Relaxed surfaces of GaFe22B6 (Fm-3m)

Miller indices refer to the conventional cell with roughly a = 10.7 Å. A slab's termination, or an adsorbate's site, needn't be the most stable one. Unless it was free, the lattice is the bulk crystal's, which may come from another functional.

A (111) slab (12 B, 44 Fe and 2 Ga atoms, net moment 111.9 μB), relaxed in r2SCAN with the first 23 atoms held:
58
Lattice="7.5577 0 0 -3.7789 6.5452 0 0 0 25.5605" pbc="T T F"
Fe 2.012 1.161 10.877
Fe 5.546 1.161 10.877
Fe 3.779 4.222 10.877
Fe 0 2.87 11.129
Fe -1.293 5.11 11.129
Fe 1.293 5.11 11.129
B 3.779 0.233 11.533
B 2.091 3.156 11.533
B 5.467 3.156 11.533
Fe 0 0 11.698
Fe 3.779 2.182 12.32
Fe 2.486 0.058 13.241
Fe 5.072 0.058 13.241
Fe 1.293 2.124 13.241
Fe 6.265 2.124 13.241
Ga 0 4.363 13.241
Fe 2.586 4.363 13.241
Fe 4.971 4.363 13.241
Fe 0 0 14.162
Fe 3.779 2.182 14.784
B 0 1.949 14.948
B -2.091 5.571 14.948
B 2.091 5.571 14.948
Ga 0 0 6.704
Fe -1.25 2.247 7.174
Fe 1.25 2.247 7.174
Fe -2.458 4.339 7.174
Fe 2.458 4.339 7.174
Fe -1.207 6.504 7.174
Fe 1.207 6.504 7.174
Fe 3.779 2.182 7.899
Fe 0 4.363 8.229
B 2.118 1.223 8.813
B 5.44 1.223 8.813
B 3.779 4.1 8.813
Fe 0 1.461 9.171
Fe -2.513 5.815 9.171
Fe 2.513 5.815 9.171
Fe 3.779 0.103 9.424
Fe 1.979 3.221 9.424
Fe 5.579 3.221 9.424
Fe -1.303 3.611 15.351
Fe 1.303 3.611 15.351
Fe 0 5.869 15.351
Fe 1.757 1.014 15.608
Fe 5.801 1.014 15.608
Fe 3.779 4.516 15.608
Fe 0 2.031 17.055
Fe -2.02 5.53 17.055
Fe 2.02 5.53 17.055
Fe 3.779 0.712 17.342
Fe 2.506 2.917 17.342
Fe 5.052 2.917 17.342
Fe 0 4.363 17.603
B 1.709 0.987 17.731
B 5.849 0.987 17.731
B 3.779 4.572 17.731
Fe 0 0 18.399

A (111) slab (12 B, 44 Fe and 2 Ga atoms, net moment 112.8 μB), relaxed in r2SCAN:
58
Lattice="7.5577 0 0 -3.7789 6.5452 0 0 0 25.0389" pbc="T T F"
Fe -1.776 3.338 7.131
Fe 1.776 3.338 7.131
Fe 0 6.415 7.131
Fe 1.472 0.85 7.356
Fe 6.086 0.85 7.356
Fe 3.779 4.846 7.356
B 0 2.374 7.692
B -1.723 5.358 7.692
B 1.723 5.358 7.692
Fe 3.779 2.182 8.009
Fe 0 4.363 8.431
Ga 0 0 9.373
Fe -1.282 2.243 9.445
Fe 1.282 2.243 9.445
Fe -2.478 4.313 9.445
Fe 2.478 4.313 9.445
Fe -1.195 6.534 9.445
Fe 1.195 6.534 9.445
Fe 3.779 2.182 10.409
Fe 0 4.363 10.939
B 2.092 1.208 11.151
B 5.466 1.208 11.151
B 3.779 4.13 11.151
Fe 0 1.488 11.54
Fe -2.49 5.801 11.54
Fe 2.49 5.801 11.54
Fe 3.779 0.123 11.802
Fe 1.996 3.211 11.802
Fe 5.562 3.211 11.802
Fe 1.996 1.152 13.237
Fe 5.562 1.152 13.237
Fe 3.779 4.241 13.237
Fe 0 2.875 13.499
Fe -1.289 5.108 13.499
Fe 1.289 5.108 13.499
B 3.779 0.234 13.888
B 2.092 3.156 13.888
B 5.466 3.156 13.888
Fe 0 0 14.1
Fe 3.779 2.182 14.63
Fe 2.478 0.05 15.593
Fe 5.08 0.05 15.593
Fe 1.282 2.121 15.593
Fe 6.275 2.121 15.593
Fe 2.584 4.374 15.593
Fe 4.974 4.374 15.593
Ga 0 4.363 15.666
Fe 0 0 16.608
Fe 3.779 2.182 17.029
B 0 1.99 17.347
B -2.056 5.55 17.347
B 2.056 5.55 17.347
Fe -1.472 3.514 17.683
Fe 1.472 3.514 17.683
Fe 0 6.063 17.683
Fe 1.776 1.026 17.908
Fe 5.781 1.026 17.908
Fe 3.779 4.494 17.908

A (110) slab (18 B, 66 Fe and 3 Ga atoms, net moment 168.4 μB), relaxed in r2SCAN with the first 29 atoms held:
87
Lattice="7.5577 0 0 0 10.6883 0 0 0 24.2841" pbc="T T F"
Fe 3.779 5.344 10.849
Fe 1.293 1.829 10.95
Fe 6.265 1.829 10.95
Fe 1.293 8.859 10.95
Fe 6.265 8.859 10.95
B 1.688 5.344 11.344
B 5.87 5.344 11.344
Fe 0 4.095 11.423
Fe 0 6.594 11.423
B 2.091 0 11.748
B 5.467 0 11.748
Fe 3.779 1.25 11.668
Fe 3.779 9.439 11.668
Fe 2.486 3.515 12.142
Fe 5.072 3.515 12.142
Fe 2.486 7.173 12.142
Fe 5.072 7.173 12.142
Fe 0 0 12.243
Fe 2.012 1.25 13.435
Fe 5.546 1.25 13.435
B 3.779 2.387 13.435
Fe 0 2.672 13.435
Fe 1.193 5.344 13.435
Ga 3.779 5.344 13.435
Fe 6.365 5.344 13.435
Fe 0 8.016 13.435
B 3.779 8.302 13.435
Fe 2.012 9.439 13.435
Fe 5.546 9.439 13.435
Fe 0 0 7.168
Fe 2.551 3.526 7.281
Fe 5.007 3.526 7.281
Fe 2.551 7.163 7.281
Fe 5.007 7.163 7.281
B 2.12 0 7.583
B 5.437 0 7.583
Fe 3.779 1.265 7.604
Fe 3.779 9.423 7.604
Fe 0 4.035 7.873
B 1.668 5.344 7.912
B 5.89 5.344 7.912
Fe 0 6.653 7.873
Fe 1.352 1.792 8.363
Fe 6.206 1.792 8.363
Fe 3.779 5.344 8.439
Fe 1.352 8.897 8.363
Fe 6.206 8.897 8.363
Fe 3.779 2.65 9.638
B 0 2.904 9.642
Fe 1.746 4.088 9.634
Fe 5.812 4.088 9.634
Fe 1.746 6.6 9.634
Fe 5.812 6.6 9.634
B 0 7.785 9.642
Fe 3.779 8.039 9.638
Ga 0 0 9.683
Fe 2.61 0 9.674
Fe 4.948 0 9.674
Fe 0 0 14.66
Fe 2.478 3.514 14.715
Fe 5.08 3.514 14.715
Fe 2.478 7.175 14.715
Fe 5.08 7.175 14.715
B 2.092 0 15.091
B 5.466 0 15.091
Fe 3.779 1.248 15.174
Fe 3.779 9.44 15.174
Fe 0 4.114 15.415
Fe 0 6.574 15.415
B 1.686 5.344 15.525
B 5.872 5.344 15.525
Fe 1.29 1.797 16.012
Fe 6.267 1.797 16.012
Fe 1.29 8.892 16.012
Fe 6.267 8.892 16.012
Fe 3.779 5.344 16.163
Fe 3.779 2.498 17.096
B 0 2.965 17.095
Fe 1.806 3.966 17.11
Fe 5.752 3.966 17.11
Fe 1.806 6.723 17.11
Fe 5.752 6.723 17.11
B 0 7.723 17.095
Fe 3.779 8.191 17.096
Fe 2.542 0 17.162
Fe 5.016 0 17.162
Ga 0 0 17.365

A (100) slab (12 B, 44 Fe and 2 Ga atoms, net moment 111 μB), relaxed in r2SCAN:
58
Lattice="7.5577 0 0 0 7.5577 0 0 0 24.8283" pbc="T T F"
Fe 3.779 0 7.303
B 3.779 3.779 7.707
Fe 1.382 1.253 7.932
Fe 6.176 1.253 7.932
Fe 1.382 6.304 7.932
Fe 6.176 6.304 7.932
Fe 3.779 1.994 8.509
Fe 1.897 3.779 8.485
Fe 5.661 3.779 8.485
Fe 3.779 5.564 8.509
Ga 0 0 9.721
B 2.115 2.115 9.732
B 5.443 2.115 9.732
Fe 0 2.556 9.749
Fe 0 5.002 9.749
B 2.115 5.443 9.732
B 5.443 5.443 9.732
Fe 2.582 0 9.805
Fe 4.976 0 9.805
Fe 3.779 2.015 11.013
Fe 2.012 3.779 10.991
Fe 5.546 3.779 10.991
Fe 3.779 5.543 11.013
Fe 1.291 1.296 11.563
Fe 6.267 1.296 11.563
Fe 1.291 6.262 11.563
Fe 6.267 6.262 11.563
B 3.779 3.779 12.134
Fe 3.779 0 12.424
Fe 0 3.779 12.404
B 0 0 12.694
Fe 2.488 2.483 13.265
Fe 5.069 2.483 13.265
Fe 2.488 5.075 13.265
Fe 5.069 5.075 13.265
Fe 1.767 0 13.838
Fe 5.79 0 13.838
Fe 0 1.764 13.815
Fe 0 5.794 13.815
Fe 1.197 3.779 15.023
Fe 6.361 3.779 15.023
Fe 3.779 1.223 15.08
B 1.664 1.664 15.097
B 5.894 1.664 15.097
Ga 3.779 3.779 15.107
B 1.664 5.894 15.097
B 5.894 5.894 15.097
Fe 3.779 6.335 15.08
Fe 1.882 0 16.343
Fe 5.676 0 16.343
Fe 0 1.785 16.32
Fe 0 5.772 16.32
Fe 2.397 2.526 16.896
Fe 5.161 2.526 16.896
Fe 2.397 5.032 16.896
Fe 5.161 5.032 16.896
B 0 0 17.121
Fe 0 3.779 17.526
